Relaxed structures: amorphous SiO2/HfO2 with an oxide layer of 75% Ca and 25% U

Each slab has the added oxide between SiO2 below and HfO2 above. Learned potentials melted, quenched and relaxed it. DFT then relaxed only its middle, for up to 12 steps.

A slab (Ca6Hf24O108Si24U2), relaxed in r2SCAN:
164
Lattice="10.5 0 0 0 10.5 0 0 0 29" pbc="T T F"
O 4.233 2.712 5.145
O 6.726 3.791 5.075
O 1.91 1.123 5.535
O 9.252 4.657 5.572
O 4.84 5.424 5.739
Si 5.255 3.833 5.761
O 0.233 6.815 5.889
O 0.331 9.541 5.91
Si 3.357 1.663 6.062
Si 7.985 3.82 6.103
O 4.16 0.255 6.289
O 8.288 2.269 6.422
O 8.543 8.26 6.364
Si 10.364 5.351 6.527
Si 10.164 8.204 6.524
Si 1.011 0.326 6.636
O 1.026 4.237 6.67
O 6.202 9.382 6.763
O 4.175 7.852 6.895
Si 4.406 6.244 7.105
Si 4.647 9.438 7.143
O 10.489 1.35 7.342
O 2.946 2.609 7.343
O 5.408 3.419 7.357
Si 7.622 9.087 7.417
O 7.623 4.59 7.494
O 3.037 5.492 7.496
Si 8.918 1.454 7.66
Si 2.288 4.052 7.671
O 8.337 10.475 7.754
O 1.908 10.267 7.861
O 9.9 5.67 8.059
O 10.433 8.205 8.138
Si 6.268 4.406 8.347
O 5.475 5.844 8.314
O 4.267 9.809 8.684
O 7.386 8.302 8.802
O 8.599 2.178 9.058
Si 10.288 6.881 9.065
O 1.852 4.025 9.246
Si 2.78 10.119 9.198
O 6.099 1.093 9.639
O 6.536 3.718 9.737
O 1.25 6.58 9.694
Si 7.178 2.194 9.882
O 2.703 1.053 10.045
O 9.216 7.09 10.222
Si 1.877 5.239 10.336
Si 7.979 8.134 10.311
O 2.361 8.996 10.312
O 0.138 0.623 10.857
O 3.387 5.436 10.863
O 8.509 9.537 10.962
Si 1.608 1.139 11.259
O 6.967 7.442 11.353
Ca 4.95 1.437 11.508
O 7.343 2.197 11.531
O 0.824 4.947 11.556
Si 9.771 10.081 11.82
O 7.582 4.881 11.946
Si 1.928 8.957 11.893
O 1.606 2.551 12.01
O 0.317 8.805 12.057
O 2.256 0.056 12.326
O 9.52 3.173 12.315
O 4.591 3.443 12.304
Si 4.11 4.976 12.275
Si 7.902 3.397 12.466
Si 0.523 3.716 12.525
Si 6.88 6.259 12.464
O 5.308 6.006 12.662
O 2.711 8.161 13.028
O 9.528 0.206 13.27
O 2.98 5.064 13.403
O 4.354 1.194 13.825
O 7.665 6.593 13.847
O 5.367 9.238 13.816
O 7.529 3.082 13.999
Ca 2.908 2.984 14.096
O 0.7 3.724 14.12
U 3.785 9.762 14.459
Ca 9.521 2.195 14.637
Ca 2.273 6.504 14.761
O 0.113 7.042 14.833
Ca 10.365 9.36 14.921
O 2.098 10.276 15.099
Ca 5.75 2.457 15.185
Hf 8.967 6.192 15.267
O 4.078 3.84 15.886
O 3.691 7.949 15.88
O 9.48 0.575 16.137
O 4.784 0.586 16.304
O 9.014 4.414 16.288
O 8.562 7.566 16.592
O 2.636 5.899 17.585
Hf 3.954 4.238 17.741
Hf 3.908 7.626 17.779
O 2.898 2.305 17.864
O 0.303 2.482 17.941
O 5.233 5.95 17.926
O 0.277 9.333 17.943
O 2.856 9.555 17.896
Hf 9.656 0.674 18.022
O 5.469 2.607 17.958
U 4.155 0.66 18.108
O 5.354 9.227 18.073
Hf 9.457 4.026 18.168
O 10.332 5.962 18.206
Hf 9.39 7.863 18.344
O 8.322 2.14 18.537
O 8.332 9.77 18.711
O 7.761 4.488 19.172
Hf 1.488 5.908 19.425
O 7.779 7.419 19.448
Hf 1.589 2.472 19.528
Hf 6.679 2.647 19.529
O 2.66 4.218 19.512
O 2.65 7.615 19.485
Hf 1.572 9.389 19.536
Hf 6.396 5.933 19.575
Hf 6.641 9.22 19.577
O 2.922 0.687 19.799
O 0.307 0.669 19.94
O 5.801 0.697 19.889
O 0.169 4.098 19.999
O 0.193 7.762 20.046
O 5.38 4.185 20.069
O 5.342 7.647 20.091
O 1.379 2.431 21.673
O 6.629 2.433 21.673
O 1.377 5.921 21.675
O 6.628 5.924 21.675
O 1.375 9.422 21.671
O 6.625 9.427 21.669
O 4.101 2.424 21.873
O 9.35 2.425 21.867
O 4.099 5.921 21.874
O 9.349 5.924 21.871
O 4.096 9.42 21.867
O 9.348 9.425 21.861
Hf 5.21 0.671 22.155
Hf 10.463 0.675 22.153
Hf 5.216 4.173 22.161
Hf 10.465 4.174 22.157
Hf 5.211 7.671 22.157
Hf 10.462 7.674 22.154
Hf 2.627 2.421 23.26
Hf 7.877 2.423 23.257
Hf 2.625 5.919 23.262
Hf 7.877 5.924 23.26
Hf 2.624 9.418 23.258
Hf 7.876 9.424 23.253
O 1.328 0.675 23.627
O 6.58 0.677 23.626
O 1.332 4.174 23.635
O 6.583 4.177 23.636
O 1.328 7.671 23.63
O 6.58 7.678 23.628
O 3.769 0.666 23.68
O 9.021 0.671 23.678
O 3.775 4.169 23.687
O 9.024 4.172 23.68
O 3.77 7.671 23.685
O 9.021 7.677 23.679

A slab (Ca6Hf24O108Si24U2), relaxed in r2SCAN:
164
Lattice="10.5 0 0 0 10.5 0 0 0 30" pbc="T T F"
O 2.177 1.953 5.365
O 4.917 3.121 5.627
O 10.025 1.533 5.783
O 7.594 2.522 5.88
O 1.139 9.95 5.885
O 7.888 10.375 6.012
Si 1.027 1.058 6.144
Si 3.613 2.255 6.138
O 4.228 0.771 6.312
Si 8.544 1.323 6.428
O 7.317 7.693 6.41
Si 6.32 3.353 6.464
O 6.665 4.953 6.472
O 0.892 7.412 6.624
O 9.104 5.886 6.745
O 3.289 8.769 6.763
Si 1.653 8.799 6.933
O 0.946 4.78 6.966
Si 7.343 9.203 7.013
Si 7.544 6.204 7.052
Si 0.102 6.146 7.274
Si 4.272 9.977 7.282
O 3.107 3.1 7.438
O 5.803 9.532 7.404
O 1.308 1.248 7.749
O 6.145 2.661 7.943
Si 2.081 4.221 7.974
O 8.712 1.345 8.073
O 3.034 5.487 8.329
O 8.376 9.32 8.293
O 1.35 9.315 8.474
O 7.179 6.339 8.631
O 3.615 0.023 8.667
Si 2.012 0.276 8.861
O 10.498 6.438 8.854
Si 8.544 0.18 9.197
O 1.441 3.836 9.418
O 5.087 4.384 9.367
Si 5.847 2.987 9.497
Si 4.025 5.525 9.58
O 4.784 6.92 9.678
O 7.203 0.407 10.049
Si 6.39 6.848 9.961
O 7.214 3.266 10.268
O 9.688 10.271 10.276
O 1.755 0.876 10.355
O 4.903 2.017 10.394
O 9.031 5.01 10.422
Si 10.017 6.247 10.356
O 6.674 8.359 10.351
Si 1.767 4.444 10.887
O 9.474 7.636 10.909
O 3.231 5.185 10.973
Si 6.821 9.746 11.134
Si 7.722 4.486 11.207
O 0.812 5.729 11.24
O 6.685 5.783 11.158
Si 9.572 9.173 11.518
O 5.473 10.303 11.762
Si 4.893 1.321 11.871
Si 1.818 1.508 11.884
O 1.808 3.192 11.866
O 8.064 9.467 12.158
O 3.343 1.12 12.408
O 0.253 9.149 12.548
O 7.998 3.964 12.653
Ca 1.75 7.432 12.745
O 0.819 1.28 13.069
O 5.511 2.163 13.082
O 3.902 7.377 13.395
Ca 4.278 5.021 13.644
O 8.202 1.144 13.851
O 1.873 5.493 13.967
O 4.827 9.819 14.305
U 7.569 2.787 14.464
Ca 1.105 3.268 14.518
Si 4.561 8.242 14.579
Ca 0.392 10.212 14.703
Hf 4.149 1.212 14.82
O 3.599 3.18 14.86
O 6.485 4.466 14.886
O 1.203 7.991 14.883
O 9.357 3.281 15.02
O 5.999 7.601 15.052
Ca 7.212 9.729 15.069
O 2.337 0.73 15.573
O 6.109 1.287 15.55
O 4.147 5.641 15.855
U 1.868 6.438 15.865
O 3.593 8.23 15.91
O 9.091 10.206 16.205
O 1.843 4.528 16.395
Hf 6.173 5.955 16.38
O 10.478 6.259 16.673
O 7.952 6.634 16.747
Hf 3.853 3.856 16.844
O 4.165 1.747 16.942
O 0.421 1.699 17.372
O 7.725 1.99 17.444
O 5.823 4.163 17.552
Si 9.188 6.123 17.627
O 5.609 9.763 17.613
Hf 5.92 1.164 17.665
Hf 2.296 1.253 17.727
Hf 9.287 0.728 17.866
O 2.524 6.902 17.943
Hf 4.071 8.457 17.85
O 8.943 4.569 18.085
O 5.461 6.96 18.055
O 2.661 3.213 18.262
O 2.603 9.816 18.29
Ca 0.455 3.588 18.875
O 9.436 6.991 18.94
Hf 7.491 3.492 19.071
O 9.382 9.882 19.274
O 5.976 2.006 19.497
O 9.138 2.253 19.54
O 2.131 1.264 19.769
Hf 2.277 6.62 19.968
O 3.868 8.245 19.956
O 7.064 5.261 20.14
Hf 5.851 6.902 20.079
O 0.859 5.294 20.269
O 4.042 5.606 20.346
O 1.043 8.232 20.339
O 7.322 8.132 20.425
Hf 9.3 8.267 20.364
Hf 2.325 9.806 20.367
O 7.547 3.12 21.219
O 0.54 2.947 21.306
O 4.065 2.952 21.339
O 0.659 0.25 21.441
O 3.872 0.298 21.403
O 7.567 0.648 21.545
Hf 5.837 2.034 21.66
Hf 9.244 2.017 21.651
Hf 2.312 2.084 21.729
O 2.283 6.475 22.074
O 5.785 6.474 22.069
O 9.297 6.471 22.073
Hf 0.555 4.938 22.273
Hf 4.055 4.941 22.271
Hf 7.56 4.939 22.271
O 5.794 9.047 22.739
O 9.304 3.948 22.778
O 2.304 3.952 22.77
O 5.805 3.955 22.768
O 2.288 9.046 22.751
O 9.288 9.041 22.753
Hf 0.534 10.144 23.298
Hf 4.035 10.146 23.288
Hf 7.536 10.146 23.299
O 2.294 0.982 23.453
O 5.792 0.982 23.455
O 9.295 0.978 23.471
Hf 2.291 7.377 23.88
Hf 5.792 7.383 23.874
Hf 9.294 7.374 23.881
O 0.545 6.123 24.018
O 4.044 6.127 24.012
O 7.545 6.129 24.009
O 0.54 8.564 24.599
O 4.047 8.569 24.591
O 7.534 8.567 24.599

A slab (Ca6Hf24O108Si24U2), relaxed in r2SCAN:
164
Lattice="10.5 0 0 0 10.5 0 0 0 29" pbc="T T F"
O 7.251 0.693 5.322
O 4.544 0.043 5.406
O 0.292 7.362 5.353
O 9.718 9.804 5.438
O 3.735 7.748 5.547
O 1.915 9.595 5.478
O 5.562 2.706 5.796
O 0.119 4.393 5.771
Si 0.486 8.895 5.923
Si 3.477 9.357 5.928
Si 5.759 1.071 5.959
Si 8.717 0.44 6.054
O 9.642 1.796 6.053
O 4.323 5.068 6.053
Si 0.344 5.976 6.25
Si 3.5 6.407 6.509
Si 5.507 4.121 6.668
O 1.92 6.02 6.727
Si 10.071 3.192 6.765
O 6.832 5.11 6.8
O 9.479 6.137 7.179
O 8.721 3.647 7.53
O 8.28 10.356 7.526
O 5.866 0.78 7.556
O 0.529 8.757 7.557
O 3.595 9.379 7.557
Si 8.234 5.179 7.667
O 4.152 6.838 7.936
O 6.113 8.684 7.942
O 0.654 3.058 7.981
O 5.189 3.599 8.176
Si 6.819 10.139 8.209
Si 4.563 8.34 8.361
O 0.574 0.648 8.553
Si 0.458 9.596 8.929
Si 1.338 1.993 9.001
O 2.972 2.067 8.965
O 7.982 5.693 9.151
Si 4.304 3.028 9.446
O 1.936 9.537 9.616
O 6.919 10.435 9.779
O 4.19 8.388 9.976
O 9.983 9.039 10.086
O 5.49 2.13 10.198
O 3.601 4.056 10.447
O 9.781 4.202 10.45
O 8.339 2.015 10.535
O 0.729 2.208 10.52
Si 6.847 1.335 10.617
Si 8.695 5.447 10.598
O 9.949 6.53 10.824
Si 2.829 8.953 10.801
Si 9.727 2.707 11.055
Ca 1.792 5.137 11.153
Si 10.45 7.994 11.277
O 1.633 7.815 11.355
O 7.577 5.219 11.634
O 3.384 9.965 11.892
O 6.616 0.793 12.12
O 9.85 2.672 12.654
O 9.773 8.386 12.66
Ca 5.61 8.994 12.715
Ca 3.402 1.61 12.823
O 7.276 7.554 13.147
O 1.469 4.267 13.178
Ca 6.073 5.423 13.177
O 5.42 2.939 13.258
O 4.135 7.168 13.269
Si 6.26 1.619 13.525
Si 0.49 3.091 13.764
Si 8.651 7.981 13.834
O 7.872 4.152 14.017
O 5.146 0.534 14.092
O 1.342 1.719 14.057
O 7.653 1.512 14.352
O 8.324 9.401 14.625
Si 3.878 7.785 14.726
O 9.351 6.795 14.779
O 0.454 9.196 14.776
O 3.114 9.3 14.861
O 10.327 3.823 15.097
Ca 1.149 5.808 15.106
O 5.36 8.373 15.19
Si 8.158 0.325 15.378
U 8.36 4.808 15.636
O 6.632 5.654 15.648
U 1.348 10.473 15.623
O 2.998 6.882 15.736
O 9.608 0.826 16.006
O 3.013 1.053 16.032
Hf 4.791 10.218 15.969
O 6.793 0.267 16.326
O 8.105 3.242 17.335
Ca 6.383 7.356 17.327
O 4.292 8.81 17.444
O 8.663 5.808 17.479
O 1.157 8.625 17.499
O 1.146 6.009 17.585
O 8.43 8.491 17.636
O 1.181 0.696 17.657
O 1.276 3.179 17.686
O 4.758 3.207 17.7
O 4.768 0.747 17.79
O 4.565 6.074 17.814
Hf 2.94 7.246 17.932
Hf 9.963 1.99 18.026
Hf 6.49 1.954 18.121
Hf 3.023 2.134 18.075
Hf 10.023 7.407 18.096
O 8.268 0.886 18.274
Hf 1.215 4.645 19.196
Hf 4.786 4.697 19.207
Hf 8.168 4.702 19.245
O 9.886 3.546 19.337
O 6.341 8.736 19.254
Hf 8.094 9.688 19.282
Hf 4.666 9.805 19.292
Hf 1.229 9.882 19.299
O 6.562 3.444 19.46
O 2.993 3.562 19.492
O 2.902 8.688 19.506
O 2.935 0.799 19.645
O 6.562 5.951 19.638
O 10.013 8.769 19.593
O 10.274 0.896 19.713
O 2.823 6.047 19.661
O 9.961 6.077 19.688
O 6.322 0.743 19.756
O 1.221 4.88 21.365
O 4.721 4.878 21.363
O 8.218 4.88 21.366
O 1.222 10.13 21.362
O 4.719 10.127 21.363
O 8.218 10.13 21.36
O 1.221 2.157 21.558
O 4.72 2.154 21.558
O 8.219 2.156 21.557
O 1.219 7.405 21.556
O 4.72 7.402 21.558
O 8.219 7.405 21.557
Hf 2.969 1.04 21.849
Hf 6.469 1.039 21.848
Hf 9.97 1.042 21.845
Hf 2.968 6.289 21.846
Hf 6.468 6.289 21.849
Hf 9.969 6.29 21.849
Hf 1.221 3.625 22.949
Hf 4.721 3.624 22.947
Hf 8.22 3.625 22.948
Hf 1.221 8.875 22.945
Hf 4.72 8.873 22.947
Hf 8.22 8.875 22.944
O 2.97 4.916 23.319
O 6.467 4.916 23.321
O 9.969 4.918 23.321
O 2.969 10.166 23.32
O 6.47 10.166 23.32
O 9.969 10.168 23.314
O 2.97 2.475 23.375
O 6.47 2.475 23.374
O 9.97 2.477 23.373
O 2.969 7.725 23.371
O 6.47 7.725 23.373
O 9.97 7.728 23.372

A slab (Ca6Hf24O108Si24U2), relaxed in r2SCAN:
164
Lattice="10.5 0 0 0 10.5 0 0 0 29" pbc="T T F"
O 6.674 5.241 5.204
O 9.338 4.465 5.344
O 5.724 2.921 5.448
O 8.583 6.984 5.433
O 5.652 0.36 5.577
O 0.932 2.723 5.72
O 3.814 4.537 5.659
O 0.122 8.522 5.675
O 7.84 9.416 5.671
Si 8.158 5.497 5.833
O 5.369 8.294 5.824
O 1.144 0.239 5.918
Si 5.435 4.437 5.902
O 3.397 1.702 6.011
O 3.029 6.829 6.04
Si 9.041 8.372 6.089
Si 5.002 1.686 6.194
Si 6.322 9.556 6.237
Si 0.051 3.935 6.298
Si 1.845 1.586 6.42
O 1.177 5.092 6.52
Si 1.333 9.261 6.522
Si 2.759 5.348 6.621
O 2.973 9.179 6.565
Si 4.019 7.942 6.655
O 5.596 4.886 7.465
O 8.157 5.403 7.461
O 5.412 1.902 7.739
O 9.838 3.473 7.693
O 8.956 8.503 7.711
O 6.14 9.698 7.855
O 1.737 1.59 8.04
O 4.577 7.365 8.092
O 0.969 8.95 8.079
O 3.217 5.222 8.204
Si 8.679 4.283 8.511
Si 4.744 5.787 8.518
Si 9.995 9.21 8.724
O 9.903 0.354 8.773
O 7.448 3.324 8.969
Si 6.083 2.466 9.101
Si 0.844 1.051 9.264
Si 5.97 10.079 9.404
O 6.432 1.07 9.837
O 4.414 9.78 9.797
O 9.223 4.888 9.891
O 4.934 3.225 9.96
O 5.321 5.893 10.015
O 1.764 10.445 10.047
O 9.89 8.439 10.115
O 0.602 2.284 10.247
O 7.006 9.228 10.312
Si 3.226 10.36 10.728
O 3.649 1.297 11.232
Si 4.14 2.836 11.342
O 2.685 3.605 11.424
O 3.487 7.118 11.397
Si 9.28 4.849 11.516
Si 4.992 6.478 11.517
Si 1.228 2.888 11.634
Si 9.961 7.888 11.617
O 9.676 6.35 11.913
Si 7.062 8.884 11.876
O 0.044 3.95 12.021
O 6.16 7.541 12.018
O 3.075 9.541 12.13
O 0.952 8.137 12.173
O 8 4.357 12.342
O 8.621 8.547 12.326
Si 2.58 7.989 12.444
O 5.095 2.827 12.603
O 5.127 5.379 12.639
O 1.168 1.795 12.8
O 6.587 9.841 13.077
Ca 9.553 2.302 13.626
Hf 6.327 4.086 13.608
O 2.853 7.597 13.931
Ca 2.619 0.563 13.964
O 7.362 2.317 14.061
O 9.139 10.495 14.264
Ca 7.594 7.687 14.477
Hf 6.666 0.612 14.702
O 4.704 0.852 14.838
O 10.43 3.976 14.962
O 6.941 5.585 15.097
O 5.036 3.908 15.272
O 9.787 7.968 15.322
Ca 1.536 7.096 15.51
O 1.43 9.636 15.503
O 2.442 2.286 15.664
O 10.173 1.519 15.905
O 7.402 9.556 15.942
U 9.976 9.9 15.918
Hf 4.338 2.228 16.303
O 6.487 1.769 16.543
U 0.696 3.196 16.509
Hf 5.36 5.471 16.548
O 3.713 6.643 16.811
O 1.317 5.118 16.904
Ca 8.33 5.754 17.159
O 6.514 7.169 17.17
O 4.031 0.79 17.668
O 9.204 3.76 17.664
O 3.92 4.048 17.684
Hf 7.367 8.83 17.831
Ca 2.641 9.474 17.753
O 9.111 7.754 17.904
O 0.534 10.213 17.928
O 8.509 0.496 17.996
Hf 7.597 2.393 18.033
O 6.485 4.406 17.972
Hf 2.627 5.867 18.339
O 1.49 7.588 18.273
O 0.894 2.659 18.501
O 6.238 9.678 19.097
Hf 9.967 0.48 19.377
O 6.25 2.18 19.416
Hf 4.792 0.461 19.51
Hf 4.938 3.824 19.484
Hf 10.2 4.062 19.543
Hf 10.329 7.374 19.461
O 1.032 5.529 19.622
O 9.022 5.751 19.789
O 9.04 2.309 19.904
O 3.872 5.563 19.872
O 3.47 9.559 19.887
O 3.748 2.319 19.985
O 9.307 9.213 19.976
O 4.963 0.508 21.593
O 10.214 0.516 21.597
O 4.957 4.011 21.588
O 10.208 4.025 21.594
O 4.964 7.506 21.595
O 10.216 7.53 21.604
O 2.433 0.514 21.789
O 7.683 0.515 21.793
O 2.428 4.014 21.78
O 7.68 4.02 21.787
O 2.434 7.517 21.792
O 7.686 7.519 21.799
Hf 3.544 2.265 22.069
Hf 8.793 2.269 22.074
Hf 3.548 5.763 22.071
Hf 8.798 5.769 22.083
Hf 3.549 9.265 22.076
Hf 8.802 9.269 22.088
Hf 0.96 0.518 23.182
Hf 6.209 0.512 23.18
Hf 0.96 4.018 23.177
Hf 6.206 4.013 23.176
Hf 0.966 7.519 23.187
Hf 6.211 7.512 23.184
O 4.909 2.264 23.546
O 10.16 2.277 23.548
O 4.913 5.757 23.549
O 2.103 2.268 23.599
O 7.351 2.266 23.599
O 2.11 5.764 23.598
O 7.356 5.762 23.608
O 10.167 5.773 23.557
O 2.109 9.27 23.604
O 4.914 9.261 23.553
O 7.356 9.266 23.61
O 10.165 9.277 23.568

A slab (Ca6Hf24O108Si24U2), relaxed in r2SCAN:
164
Lattice="10.5 0 0 0 10.5 0 0 0 29" pbc="T T F"
O 9.456 5.36 5.284
O 6.75 5.894 5.305
O 4.896 7.964 5.279
O 4.37 0.25 5.58
O 0.571 7.324 5.58
O 1.628 4.806 5.666
O 4.18 5.397 5.738
O 2.514 9.02 5.681
Si 5.356 6.507 5.899
O 6.089 2.103 6.046
O 3.513 2.834 6.025
Si 0.357 5.767 6.019
Si 4.083 9.208 6.004
O 0.042 10.028 6.034
Si 8.049 5.33 6.11
Si 1.043 8.726 6.24
Si 3.06 4.377 6.338
Si 4.574 1.642 6.398
O 7.927 3.803 6.619
O 8.487 1.21 6.816
Si 7.349 2.369 7.027
Si 9.803 0.37 7.238
O 8.207 6.273 7.431
O 5.62 6.753 7.481
O 0.142 5.611 7.64
O 4.476 9.098 7.585
O 1.114 8.47 7.833
O 0.369 1.413 7.943
O 4.504 1.344 8.003
O 2.906 4.525 7.962
Si 4.758 7.742 8.419
O 9.441 9.755 8.367
Si 9.351 6.058 8.545
O 6.78 2.412 8.563
O 3.315 7.041 8.585
Si 0.017 8.71 8.99
Si 3.016 5.589 9.161
Si 5.456 1.711 9.273
O 9.615 7.416 9.316
Si 0.441 1.752 9.525
O 0.947 3.266 9.596
O 5.662 8.16 9.649
O 9.445 4.972 9.828
O 5.789 0.339 10.049
O 1.609 5.711 9.972
O 9.412 1.621 10.09
O 4.27 5.269 10.122
Si 0.504 4.6 10.331
O 4.834 2.734 10.369
O 1.476 0.901 10.452
O 0.571 9.029 10.493
Si 5.182 9.42 10.596
O 3.627 9.366 10.827
O 8.234 9.787 11.03
Si 4.604 4.114 11.225
Si 8.795 0.783 11.383
Si 0.966 10.269 11.516
Ca 8.152 3.95 11.901
O 0.488 4.433 11.954
O 5.961 8.958 11.96
O 7.777 1.796 12.073
O 3.198 4.042 12.074
O 5.891 4.483 12.109
O 10.151 0.441 12.215
Si 7.568 8.894 12.253
O 8.144 7.395 12.443
Ca 3.357 8.151 12.631
Si 1.941 4.783 12.828
O 1.54 9.521 12.834
O 1.935 6.379 12.867
Ca 10.448 7.565 12.877
O 7.799 9.743 13.611
Ca 6.294 1.402 13.747
Ca 6.561 6.168 13.77
O 4.649 10.34 13.754
O 8.21 4.388 14.061
O 4.815 7.529 14.188
O 1.421 1.566 14.284
O 1.907 4.136 14.302
O 10.213 8.62 14.811
Hf 1.1 10.193 14.908
Si 2.142 2.746 15.11
O 2.871 9.087 15.231
O 9.839 0.578 15.331
U 4.901 9.249 15.295
O 3.602 2.166 15.473
Hf 8.511 9.655 15.541
O 6.534 0.078 15.626
O 6.856 2.609 15.582
Si 7.778 3.955 15.562
O 6.886 7.934 15.696
O 6.794 5.258 15.951
O 1.622 3.012 16.704
O 8.854 3.654 16.758
O 1.605 0.326 17.084
Ca 10.176 1.794 17.194
O 4.758 8.14 17.226
O 8.839 8.46 17.247
O 4.729 0.239 17.275
Hf 6.486 1.483 17.328
O 8.304 0.455 17.37
O 1.44 5.731 17.426
U 6.7 6.836 17.389
O 1.467 8.222 17.416
Hf 3.172 1.75 17.509
O 4.755 5.661 17.478
O 4.94 2.765 17.563
O 8.584 5.985 17.584
Hf 3.087 6.943 17.841
Hf 10.327 7.103 17.865
O 6.963 3.142 18.77
Hf 8.592 4.294 18.806
O 6.713 8.397 18.836
Hf 4.976 4.226 18.889
Hf 1.407 4.309 18.881
Hf 4.904 9.558 18.937
Hf 1.449 9.69 18.858
Hf 8.54 9.699 18.916
O 3.051 3.178 19.01
O 10.251 3.203 18.983
O 6.653 5.667 19.244
O 3.207 8.402 19.229
O 6.568 0.418 19.284
O 10.236 0.409 19.29
O 3.176 0.455 19.305
O 10.242 8.422 19.321
O 3.154 5.684 19.404
O 10.265 5.723 19.395
O 1.442 4.546 21.003
O 4.949 4.547 21.005
O 8.443 4.543 21.007
O 1.442 9.796 21.003
O 4.952 9.796 21.004
O 8.443 9.794 21.007
O 1.441 1.819 21.196
O 4.944 1.821 21.198
O 8.441 1.819 21.203
O 1.444 7.071 21.195
O 4.946 7.071 21.199
O 8.444 7.07 21.201
Hf 3.194 0.707 21.487
Hf 6.693 0.704 21.492
Hf 10.191 0.704 21.49
Hf 3.194 5.957 21.487
Hf 6.695 5.954 21.491
Hf 10.193 5.955 21.489
Hf 1.443 3.291 22.585
Hf 4.944 3.29 22.587
Hf 8.443 3.29 22.59
Hf 1.445 8.541 22.585
Hf 4.947 8.541 22.588
Hf 8.446 8.54 22.59
O 3.192 2.143 23.011
O 6.691 2.14 23.017
O 10.194 2.142 23.014
O 3.192 4.583 22.957
O 6.693 4.581 22.964
O 10.192 4.583 22.961
O 3.195 7.393 23.012
O 6.695 7.389 23.017
O 10.197 7.392 23.013
O 3.195 9.833 22.956
O 6.694 9.831 22.966
O 10.194 9.832 22.962

A slab (Ca6Hf24O108Si24U2), relaxed in r2SCAN:
164
Lattice="10.5 0 0 0 10.5 0 0 0 29" pbc="T T F"
O 3.771 7.743 5.212
O 9.585 5.311 5.316
O 9.465 2.635 5.439
O 9.933 0.17 5.49
O 1.26 6.575 5.489
O 5.697 9.625 5.493
O 1.648 9.165 5.59
O 7.476 1.032 5.853
Si 2.315 7.725 5.909
O 9.752 8.157 5.869
O 6.062 6.858 5.983
Si 5.131 8.196 5.999
Si 10.224 6.617 6.054
Si 9.016 1.282 6.207
O 4.958 1.707 6.189
Si 9.757 3.975 6.244
Si 0.182 9.459 6.206
Si 6.038 0.501 6.316
O 5.662 4.224 6.558
O 0.708 3.971 6.961
Si 4.71 3.021 7.127
O 3.136 3.356 7.155
Si 5.891 5.716 7.157
O 8.655 4.036 7.433
O 2.402 7.455 7.519
O 9.818 6.382 7.625
O 4.741 8.423 7.57
O 9.345 1.273 7.827
O 0.458 9.829 7.782
O 6.136 0.165 7.875
Si 1.774 3.389 8.026
O 4.539 5.926 8.049
O 7.151 5.95 8.146
Si 8.667 5.42 8.266
Si 3.788 7.325 8.325
O 1.317 1.88 8.457
Si 0.189 0.711 8.616
O 5.104 2.772 8.672
O 1.926 4.379 9.235
O 7.95 9.708 9.406
Si 6.468 10.327 9.415
O 9.11 5.479 9.864
O 3.626 7.629 9.889
O 10.289 0.245 10.095
Si 5.28 2.378 10.216
O 6.421 1.227 10.258
O 9.761 8.119 10.314
O 5.52 9.329 10.279
Si 9.171 9.614 10.455
Si 2.004 4.929 10.749
O 1.125 6.319 10.678
Si 10.034 6.592 10.744
O 3.012 9.969 10.834
O 3.859 1.933 10.86
Si 4.12 8.788 10.895
O 3.594 5.117 11.013
O 5.819 3.631 11.083
Si 2.952 0.861 11.666
O 1.207 3.934 11.694
Si 5.038 4.978 11.716
O 6.194 6.049 11.692
O 8.613 9.904 11.944
Ca 7.975 4.65 11.994
O 1.481 1.249 12.078
O 8.971 2.614 12.273
O 9.479 6.373 12.251
O 4.21 8.3 12.452
O 3.593 0.504 13.148
Hf 0.424 2.739 13.073
Hf 8.171 1.041 13.165
O 6.165 1.163 13.206
O 4.769 4.606 13.307
O 2.356 5.829 13.324
Ca 8.823 8.244 13.487
O 0.618 8.266 13.596
O 10.143 0.979 14.007
Si 4.914 0.72 14.081
O 10.295 4.417 14.121
U 0.755 6.264 14.055
Si 4.403 8.237 14.067
Ca 1.539 10.211 14.295
O 5.55 7.091 14.418
O 1.954 2.774 14.495
Si 5.403 5.448 14.55
O 5.133 9.644 14.599
O 8.136 9.962 14.744
O 6.89 4.915 14.85
O 8.085 2.16 14.962
O 3.152 7.973 15.051
O 4.492 1.732 15.272
O 9.788 6.871 15.316
Hf 3.274 3.225 15.742
O 4.288 5.136 15.739
Hf 9.247 0.732 15.959
Hf 7.789 3.693 16.2
O 1.486 5.712 16.271
Ca 6.655 8.984 16.309
O 0.68 0.458 16.393
Hf 3.472 6.785 17.02
O 6.306 3.111 17.295
O 8.89 4.999 17.292
O 8.868 2.193 17.422
O 2.283 2.893 17.431
U 10.45 6.493 17.445
O 5.123 7.739 17.535
O 8.302 10.199 17.464
O 1.849 7.822 17.664
O 9.021 7.773 17.716
O 5.641 10.423 17.874
Hf 1.23 1.185 18.183
Hf 7.093 1.259 18.358
O 3.484 5.343 18.432
O 2.712 0.079 18.648
O 0.537 5.234 18.898
O 0.129 10.295 19.139
Ca 9.221 3.738 19.21
Ca 5.485 4.168 19.23
Hf 2.237 3.98 19.301
Hf 5.563 8.989 19.305
Hf 8.907 9.169 19.321
Hf 1.874 8.946 19.378
O 0.633 2.586 19.598
O 7.189 7.878 19.72
O 7.23 2.684 19.77
O 3.743 2.855 19.815
O 0.131 7.852 19.79
O 3.737 8.153 19.817
O 7.325 10.421 19.816
O 2.001 3.892 21.439
O 5.507 3.891 21.433
O 9.005 3.892 21.436
O 2.006 9.142 21.45
O 5.508 9.143 21.45
O 9.009 9.146 21.451
O 2.005 1.365 21.637
O 5.506 1.363 21.636
O 9.006 1.364 21.644
O 2.007 6.617 21.637
O 5.507 6.617 21.633
O 9.006 6.619 21.638
Hf 0.255 2.482 21.925
Hf 3.756 2.481 21.92
Hf 7.255 2.479 21.921
Hf 0.257 7.735 21.932
Hf 3.757 7.734 21.93
Hf 7.256 7.734 21.93
Hf 2.006 5.145 23.024
Hf 5.506 5.144 23.018
Hf 9.004 5.144 23.022
Hf 2.006 10.399 23.032
Hf 5.505 10.398 23.033
Hf 9.006 10.396 23.036
O 7.255 3.85 23.39
O 0.252 3.852 23.397
O 3.757 3.852 23.389
O 0.259 9.104 23.407
O 3.756 9.104 23.404
O 7.257 9.102 23.405
O 0.257 1.047 23.458
O 3.756 1.048 23.454
O 7.252 1.045 23.457
O 0.255 6.292 23.451
O 3.757 6.292 23.451
O 7.253 6.291 23.451
